Relaxed structures from a DFT study of interstitial H at the perfect basal screw dislocation in AlN (P63mc)

They can include metastable forms and reference structures, such as a clean host or a free molecule. Learned potentials proposed many of the starting structures, and made any amorphous part.

The defect in the dipole's cell (Al288HN288, charge +1), relaxed in r2SCAN:
577
Lattice="16.2484 -14.9327 1.5532 16.1962 14.9327 -1.5536 0 0 12.4276" pbc="T T T"
N 22.729 7.175 -0.672
Al 10.142 7.744 -0.579
Al 20.936 7.78 -0.49
N 20.941 9.673 -0.463
N 20.94 4.696 -0.398
Al 11.947 5.276 -0.383
N 11.938 7.17 -0.431
N 17.332 7.181 -0.375
Al 15.536 7.768 -0.361
N 15.54 9.661 -0.357
Al 11.949 10.226 -0.433
Al 17.333 10.258 -0.357
Al 20.922 2.801 -0.263
N 15.542 4.687 -0.285
Al 17.329 5.288 -0.303
N 17.33 12.153 -0.286
Al 15.539 12.739 -0.256
N 11.928 2.191 -0.165
N 17.32 2.196 -0.137
Al 15.527 2.791 -0.14
N 15.558 -0.297 0.113
Al 17.339 0.299 0.085
N 20.962 -0.314 0.172
Al 11.956 0.29 0.156
N 3.773 2.206 0.187
Al 29.06 2.79 0.184
N 17.351 -2.783 0.289
Al 15.555 -2.196 0.264
N 10.198 -0.305 0.349
N 25.428 2.166 0.341
N 11.961 -2.797 0.355
Al 20.962 -2.219 0.398
Al 22.709 0.315 0.356
Al 10.175 -2.189 0.5
Al 7.441 2.793 0.522
N 10.16 -5.269 0.619
N 7.439 4.689 0.589
Al 25.451 5.277 0.596
Al 22.755 -4.716 0.668
N 22.74 -2.823 0.67
Al 6.537 -4.663 0.923
N 23.661 4.674 0.935
Al 23.645 7.773 0.857
N 26.402 -5.296 0.965
N 6.524 -2.767 0.957
Al 23.684 2.789 0.973
Al 9.227 5.265 0.962
N 9.219 7.163 0.956
Al 26.425 -2.233 1.099
N 20.027 7.184 1.076
Al 12.844 7.757 1.131
N 12.851 9.649 1.126
Al 20.029 10.261 1.108
N 28.207 -2.814 1.22
Al 4.734 -2.192 1.17
N 9.178 2.19 1.236
N 12.85 4.685 1.197
Al 20.024 5.293 1.158
N 14.639 7.174 1.193
Al 18.231 7.774 1.17
N 18.236 9.667 1.186
Al 14.642 10.246 1.2
N 26.472 -0.343 1.294
Al 6.481 0.33 1.305
N 20.004 2.192 1.332
N 18.236 4.694 1.254
Al 14.64 5.279 1.254
N 14.645 12.141 1.283
Al 18.231 12.744 1.276
N 4.72 -0.296 1.375
N 31.784 -0.295 1.444
Al 28.219 0.282 1.434
N 14.627 2.194 1.43
Al 12.838 2.791 1.374
Al 18.217 2.798 1.389
Al 1.124 0.304 1.465
Al 14.648 0.294 1.647
N 14.649 -12.738 1.674
Al 18.241 -12.132 1.702
N 12.872 -0.302 1.724
N 18.249 -0.298 1.665
Al 20.024 0.302 1.669
N 28.158 2.185 1.73
N 18.253 -10.233 1.844
N 14.657 -2.789 1.833
Al 18.249 -2.199 1.836
Al 4.682 2.811 1.783
N 12.865 -10.248 1.914
Al 14.66 -9.652 1.853
Al 20.045 -9.64 1.935
N 14.652 -7.757 1.916
Al 18.25 -7.163 1.935
N 18.253 -5.267 1.924
Al 14.655 -4.684 1.916
N 20.041 -2.786 1.947
Al 12.864 -2.198 1.88
Al 9.22 0.277 1.895
N 6.436 2.182 1.943
Al 26.387 2.793 1.899
N 20.045 -7.746 2.026
Al 12.858 -7.168 1.985
N 12.862 -5.276 1.997
Al 20.047 -4.687 2.005
N 23.744 -0.323 2
N 9.237 -2.774 2.098
N 26.374 4.679 2.106
Al 6.504 5.27 2.134
N 9.24 -7.761 2.164
N 23.685 -5.284 2.235
Al 9.248 -4.672 2.188
Al 23.689 -2.217 2.214
Al 23.675 -7.184 2.254
N 22.729 7.173 2.432
N 7.454 -5.261 2.45
Al 25.48 -4.703 2.497
Al 7.455 -2.182 2.499
Al 22.728 5.278 2.502
Al 10.138 7.753 2.524
N 25.469 -2.801 2.599
N 10.158 4.682 2.561
Al 20.935 7.774 2.612
N 20.941 9.669 2.642
N 3.825 -2.778 2.724
N 7.502 -0.289 2.71
N 22.661 2.163 2.657
N 20.933 4.702 2.71
Al 11.945 5.278 2.724
N 11.934 7.173 2.676
N 17.332 7.181 2.731
Al 15.537 7.767 2.746
Al 11.943 10.233 2.671
Al 17.334 10.257 2.749
Al 29.105 -2.208 2.8
Al 25.458 0.256 2.818
Al 10.152 2.796 2.779
Al 20.903 2.809 2.843
N 15.54 4.688 2.821
Al 17.329 5.288 2.8
N 15.542 9.661 2.751
N 17.332 12.152 2.821
N 11.927 2.191 2.941
Al 15.541 12.739 2.852
N 2.028 -0.291 2.992
N 29.117 -0.31 2.964
Al 3.809 0.316 2.978
Al 30.891 0.296 3.022
N 17.316 2.197 2.966
Al 15.525 2.792 2.964
N 17.342 -12.731 3.232
Al 15.555 -12.14 3.245
N 15.554 -0.298 3.219
Al 17.333 0.3 3.186
N 20.946 -0.305 3.281
Al 11.955 0.29 3.261
Al 22.702 0.322 3.348
N 3.774 2.206 3.295
Al 29.068 2.793 3.295
N 15.559 -10.242 3.392
Al 17.352 -9.646 3.405
N 17.348 -2.784 3.397
Al 15.553 -2.196 3.371
N 25.403 2.175 3.434
N 20.955 -10.223 3.488
Al 11.968 -9.65 3.496
N 11.951 -7.756 3.546
N 17.349 -7.75 3.48
Al 15.554 -7.166 3.47
N 15.557 -5.271 3.47
Al 17.349 -4.681 3.468
N 11.961 -2.797 3.461
Al 20.956 -2.211 3.5
N 10.198 -0.305 3.455
Al 20.957 -7.167 3.596
N 20.964 -5.266 3.576
Al 11.958 -4.688 3.557
Al 10.175 -2.19 3.606
Al 7.442 2.793 3.631
Al 10.157 -7.163 3.701
N 10.161 -5.268 3.725
N 22.744 -2.785 3.744
N 7.44 4.689 3.697
Al 25.45 5.283 3.701
N 22.752 -7.761 3.78
Al 22.759 -4.687 3.757
Al 6.536 -4.664 4.029
N 23.659 4.69 4.043
Al 23.644 7.775 3.961
N 26.394 -5.281 4.064
N 6.524 -2.768 4.063
Al 23.671 2.806 4.064
Al 9.226 5.27 4.068
N 9.216 7.171 4.061
Al 26.412 -2.208 4.19
N 20.025 7.19 4.181
Al 12.841 7.761 4.236
N 12.847 9.654 4.23
Al 20.029 10.261 4.213
N 28.194 -2.806 4.322
Al 4.734 -2.192 4.277
N 26.437 -0.319 4.349
N 9.178 2.19 4.344
N 12.848 4.687 4.303
Al 20.017 5.301 4.261
N 14.636 7.176 4.3
Al 18.229 7.777 4.275
N 18.235 9.669 4.293
Al 14.639 10.249 4.305
Al 6.481 0.331 4.412
N 19.988 2.203 4.441
N 18.23 4.699 4.361
Al 14.638 5.281 4.359
N 14.64 12.144 4.388
Al 18.231 12.744 4.382
N 4.721 -0.296 4.482
Al 28.196 0.285 4.523
N 14.623 2.195 4.535
Al 12.835 2.792 4.48
Al 18.203 2.804 4.494
N 31.789 -0.296 4.555
Al 1.127 0.305 4.574
N 14.656 -12.737 4.784
Al 18.242 -12.131 4.809
N 12.868 -0.302 4.83
N 18.238 -0.296 4.77
Al 14.642 0.295 4.752
Al 20.003 0.317 4.758
N 28.147 2.188 4.832
N 14.655 -2.789 4.939
Al 18.246 -2.199 4.943
Al 4.682 2.813 4.89
N 12.87 -10.246 5.024
N 18.254 -10.232 4.952
Al 14.663 -9.651 4.961
Al 20.046 -9.637 5.041
N 14.653 -7.756 5.024
Al 18.251 -7.162 5.042
N 18.256 -5.264 5.031
Al 14.654 -4.684 5.022
Al 12.863 -2.197 4.987
N 23.749 -0.312 5.049
Al 9.221 0.276 5.002
Al 26.375 2.798 4.992
N 20.047 -7.742 5.133
Al 12.86 -7.166 5.092
N 12.862 -5.275 5.104
Al 20.05 -4.681 5.111
N 20.043 -2.778 5.057
N 6.436 2.182 5.051
N 9.238 -2.773 5.204
N 26.371 4.682 5.211
Al 6.505 5.274 5.239
N 9.24 -7.756 5.27
N 23.68 -5.263 5.336
Al 9.248 -4.671 5.294
Al 23.687 -2.209 5.301
Al 23.672 -7.171 5.358
N 22.726 7.184 5.538
N 7.454 -5.259 5.556
Al 25.478 -4.689 5.599
Al 7.455 -2.182 5.605
Al 22.723 5.294 5.605
Al 10.136 7.759 5.628
N 25.466 -2.784 5.698
N 22.644 2.199 5.747
N 10.157 4.684 5.666
Al 20.932 7.782 5.717
N 20.94 9.674 5.748
N 3.825 -2.778 5.83
N 7.503 -0.289 5.817
N 20.926 4.719 5.817
Al 11.944 5.28 5.831
N 11.933 7.176 5.783
N 17.329 7.185 5.837
Al 11.942 10.237 5.776
Al 29.098 -2.203 5.902
Al 25.463 0.269 5.89
Al 10.152 2.797 5.886
Al 20.88 2.834 5.944
N 15.536 4.69 5.927
Al 17.322 5.294 5.905
Al 15.534 7.77 5.852
N 15.539 9.664 5.856
Al 17.332 10.26 5.855
N 17.329 12.154 5.927
N 11.928 2.191 6.048
Al 15.538 12.741 5.957
N 2.03 -0.29 6.1
N 29.104 -0.305 6.058
Al 3.81 0.316 6.085
Al 30.883 0.296 6.124
N 17.305 2.199 6.071
Al 15.516 2.795 6.07
N 17.344 -12.73 6.34
N 15.542 -0.299 6.324
Al 17.313 0.302 6.287
Al 22.655 0.378 6.298
Al 15.557 -12.138 6.354
N 20.932 -0.286 6.382
Al 11.955 0.29 6.369
N 3.774 2.207 6.401
Al 29.06 2.794 6.399
N 15.561 -10.241 6.5
Al 17.353 -9.644 6.513
N 17.346 -2.785 6.503
Al 15.55 -2.197 6.477
N 25.389 2.181 6.532
N 20.956 -10.221 6.594
Al 11.967 -9.648 6.602
N 17.35 -7.748 6.587
Al 15.554 -7.165 6.578
N 15.556 -5.27 6.578
Al 17.349 -4.682 6.574
N 11.961 -2.796 6.569
Al 20.957 -2.205 6.609
N 10.198 -0.305 6.563
N 11.95 -7.755 6.653
Al 20.959 -7.162 6.703
N 20.967 -5.258 6.683
Al 11.958 -4.686 6.664
Al 10.175 -2.189 6.714
Al 7.442 2.794 6.737
Al 10.157 -7.159 6.807
N 10.161 -5.265 6.832
N 7.439 4.69 6.803
Al 25.45 5.292 6.804
N 22.753 -7.756 6.885
Al 22.761 -4.672 6.863
N 22.752 -2.758 6.855
Al 6.536 -4.663 7.136
Al 23.667 2.835 7.15
N 23.657 4.708 7.142
Al 23.642 7.776 7.07
N 26.391 -5.274 7.166
N 6.524 -2.767 7.17
Al 9.226 5.271 7.173
N 9.216 7.171 7.164
Al 26.407 -2.205 7.293
N 20.021 7.202 7.288
Al 12.842 7.763 7.343
N 12.847 9.656 7.335
Al 20.028 10.261 7.321
N 28.191 -2.801 7.427
Al 4.734 -2.192 7.384
N 26.428 -0.312 7.436
N 12.849 4.686 7.409
Al 20.007 5.32 7.365
N 14.637 7.177 7.407
Al 18.225 7.783 7.383
N 18.232 9.673 7.399
Al 14.639 10.25 7.411
Al 6.481 0.331 7.519
N 9.178 2.191 7.45
N 19.97 2.213 7.543
N 18.224 4.705 7.466
Al 14.639 5.282 7.468
N 14.638 12.146 7.494
Al 18.23 12.745 7.489
N 4.721 -0.296 7.589
Al 28.193 0.287 7.62
N 14.626 2.195 7.646
Al 12.836 2.792 7.588
Al 18.185 2.813 7.598
N 31.783 -0.294 7.659
Al 1.123 0.305 7.679
Al 19.942 0.326 7.841
N 14.65 -12.736 7.889
Al 18.242 -12.13 7.917
N 12.87 -0.301 7.939
N 18.208 -0.302 7.867
Al 14.645 0.295 7.863
N 28.137 2.189 7.937
N 14.657 -2.788 8.048
Al 18.242 -2.204 8.049
Al 4.682 2.813 7.997
N 12.867 -10.246 8.131
N 18.255 -10.231 8.059
Al 14.661 -9.651 8.069
Al 20.047 -9.636 8.148
N 14.653 -7.755 8.131
Al 18.251 -7.16 8.149
N 18.255 -5.262 8.138
Al 14.655 -4.684 8.13
Al 12.863 -2.197 8.095
Al 9.221 0.277 8.11
Al 26.365 2.804 8.094
N 20.047 -7.74 8.238
Al 12.859 -7.166 8.2
N 12.862 -5.275 8.212
Al 20.05 -4.681 8.217
N 20.045 -2.778 8.162
N 6.436 2.183 8.157
N 9.238 -2.773 8.312
N 23.768 -0.304 8.258
N 26.365 4.683 8.316
Al 6.505 5.274 8.345
N 9.24 -7.75 8.376
N 23.681 -5.258 8.441
Al 9.248 -4.671 8.402
Al 23.69 -2.203 8.434
Al 23.672 -7.168 8.462
N 22.726 7.18 8.648
N 7.453 -5.258 8.664
Al 25.481 -4.688 8.707
Al 7.455 -2.182 8.713
Al 22.721 5.287 8.717
Al 10.14 7.75 8.731
N 25.471 -2.782 8.808
N 22.616 2.29 8.811
N 10.157 4.685 8.773
Al 20.932 7.779 8.828
N 3.824 -2.777 8.937
N 7.503 -0.288 8.925
N 20.912 4.745 8.921
Al 11.946 5.278 8.938
N 11.936 7.172 8.889
N 17.331 7.186 8.946
N 20.939 9.673 8.857
Al 11.945 10.237 8.882
Al 29.096 -2.202 9.007
Al 25.49 0.291 8.986
Al 10.152 2.798 8.992
Al 20.838 2.88 9.047
N 15.54 4.689 9.036
Al 17.327 5.294 9.018
Al 15.535 7.77 8.96
N 15.539 9.664 8.963
Al 17.331 10.261 8.963
N 17.329 12.155 9.034
Al 22.45 0.507 9.121
Al 15.537 12.74 9.064
N 2.027 -0.29 9.206
N 29.095 -0.303 9.161
Al 3.809 0.316 9.191
Al 30.878 0.296 9.229
N 11.928 2.192 9.156
N 17.316 2.199 9.186
Al 15.523 2.793 9.182
N 17.341 -12.73 9.445
N 15.552 -0.297 9.437
N 20.88 -0.295 9.449
Al 17.329 0.301 9.41
Al 15.554 -12.139 9.459
Al 11.956 0.29 9.477
N 3.773 2.207 9.508
Al 29.057 2.792 9.503
N 15.56 -10.242 9.607
Al 17.352 -9.645 9.619
N 17.349 -2.781 9.613
Al 15.552 -2.196 9.586
N 25.377 2.176 9.639
N 20.956 -10.221 9.7
Al 11.964 -9.649 9.709
N 17.349 -7.749 9.693
Al 15.554 -7.165 9.685
N 15.557 -5.27 9.685
Al 17.35 -4.68 9.683
N 11.961 -2.796 9.677
Al 20.962 -2.209 9.717
N 10.199 -0.305 9.671
N 11.948 -7.756 9.76
Al 20.958 -7.164 9.809
N 20.967 -5.259 9.79
Al 11.958 -4.687 9.772
Al 10.175 -2.189 9.821
Al 7.442 2.794 9.843
Al 10.155 -7.161 9.916
N 10.16 -5.267 9.941
N 7.44 4.691 9.909
Al 25.441 5.278 9.915
N 22.753 -7.755 9.99
Al 22.761 -4.681 9.972
N 22.761 -2.762 9.983
Al 6.535 -4.663 10.244
Al 23.642 7.775 10.178
N 26.399 -5.287 10.266
N 6.524 -2.767 10.277
Al 23.65 2.791 10.293
N 23.648 4.679 10.257
Al 9.227 5.27 10.281
N 9.219 7.172 10.273
Al 26.409 -2.21 10.411
N 20.024 7.198 10.403
Al 12.843 7.759 10.449
N 12.848 9.652 10.442
Al 20.028 10.261 10.429
N 28.195 -2.8 10.534
Al 4.733 -2.192 10.491
N 12.851 4.685 10.517
Al 20.016 5.314 10.491
N 14.638 7.175 10.514
Al 18.228 7.78 10.492
N 18.234 9.672 10.507
Al 14.64 10.248 10.519
N 26.412 -0.307 10.565
Al 6.481 0.331 10.625
N 9.178 2.191 10.557
N 18.233 4.698 10.577
Al 14.64 5.28 10.575
N 14.641 12.144 10.602
Al 18.23 12.744 10.596
N 4.721 -0.295 10.695
H 23.869 -0.177 10.67
Al 28.19 0.284 10.73
N 20.005 2.207 10.654
Al 12.838 2.791 10.695
Al 18.211 2.802 10.716
N 31.781 -0.294 10.764
Al 1.122 0.304 10.785
N 14.627 2.194 10.753
N 14.647 -12.737 10.994
Al 18.241 -12.131 11.023
N 12.871 -0.302 11.047
N 18.255 -0.293 10.986
Al 14.647 0.295 10.972
Al 20.03 0.318 11.001
N 28.14 2.185 11.042
Al 4.682 2.812 11.104
N 12.864 -10.248 11.236
N 18.254 -10.232 11.165
Al 14.66 -9.652 11.175
N 14.652 -7.756 11.237
N 18.256 -5.265 11.245
Al 14.655 -4.684 11.237
N 14.657 -2.789 11.155
Al 12.864 -2.197 11.202
Al 18.252 -2.195 11.157
Al 9.221 0.277 11.216
Al 26.367 2.791 11.206
Al 20.045 -9.639 11.254
N 20.046 -7.744 11.343
Al 12.858 -7.167 11.307
Al 18.25 -7.162 11.256
N 12.862 -5.276 11.318
Al 20.05 -4.684 11.326
N 20.048 -2.78 11.266
N 6.436 2.183 11.263
N 9.237 -2.773 11.419
N 26.365 4.675 11.422
N 9.236 -7.76 11.484
Al 9.247 -4.671 11.509
Al 6.505 5.272 11.453
Al 23.673 -7.175 11.569
N 23.685 -5.264 11.551
Al 23.721 -2.343 11.596
N 23.898 -0.466 11.642
N 7.453 -5.259 11.772
Al 25.502 -4.729 11.819
Al 7.455 -2.181 11.819
Al 22.73 5.282 11.827
N 25.512 -2.845 11.926
N 10.158 4.684 11.88
N 3.824 -2.778 12.044
N 7.502 -0.288 12.031
N 22.687 2.121 11.973
Al 29.099 -2.206 12.118
Al 10.152 2.797 12.099
Al 25.566 0.266 12.222
N 2.027 -0.29 12.312
N 29.097 -0.306 12.272
Al 3.808 0.316 12.298
Al 30.88 0.295 12.336
N 17.34 -12.731 12.552
Al 15.553 -12.14 12.565
N 15.559 -10.243 12.713
Al 17.351 -9.646 12.726
N 20.955 -10.222 12.808
Al 11.962 -9.652 12.816
N 17.349 -7.75 12.8
Al 15.554 -7.166 12.791
N 15.557 -5.271 12.791
Al 17.35 -4.681 12.789
N 11.948 -7.758 12.867
Al 20.954 -7.173 12.916
N 20.959 -5.274 12.897
Al 11.957 -4.688 12.878
Al 10.155 -7.164 13.022
N 22.753 -7.758 13.097
